Relaxed structures from a DFT study of a free-standing 0.65 nm diameter [100] nanowire of Ir (Fm-3m); 9 atoms per repeat

They can include metastable forms, forms that only their symmetry keeps from distorting, and reference structures, such as a clean host or a free molecule. Many lattices were held, and may come from another functional.

A wire (9 Ir atoms), relaxed in PBEsol:
9
Lattice="3.8524 0 0 0 16.4 0 0 -8.2 14.2028" pbc="T F F"
Ir 0 4.1 4.575
Ir 1.926 2.782 5.784
Ir 1.926 5.418 5.784
Ir 0 1.574 7.101
Ir 0 4.1 7.101
Ir 0 6.626 7.101
Ir 1.926 2.782 8.419
Ir 1.926 5.418 8.419
Ir 0 4.1 9.628

A wire (9 Ir atoms), relaxed in r2SCAN:
9
Lattice="3.8524 0 0 0 16.4 0 0 -8.2 14.2028" pbc="T F F"
Ir 0 4.1 4.557
Ir 1.926 2.774 5.776
Ir 1.926 5.426 5.776
Ir 0 1.556 7.101
Ir 0 4.1 7.101
Ir 0 6.644 7.101
Ir 1.926 2.774 8.427
Ir 1.926 5.426 8.427
Ir 0 4.1 9.646

A wire (9 Ir atoms, net moment 2.5 μB), relaxed in r2SCAN:
9
Lattice="3.8524 0 0 0 16.4 0 0 -8.2 14.2028" pbc="T F F"
Ir 0 4.159 4.534
Ir 1.926 2.766 5.766
Ir 1.926 5.411 5.762
Ir 0 4.075 7.072
Ir 0 6.636 7.146
Ir 0 1.536 7.167
Ir 1.926 2.763 8.412
Ir 1.926 5.415 8.417
Ir 0 4.14 9.637
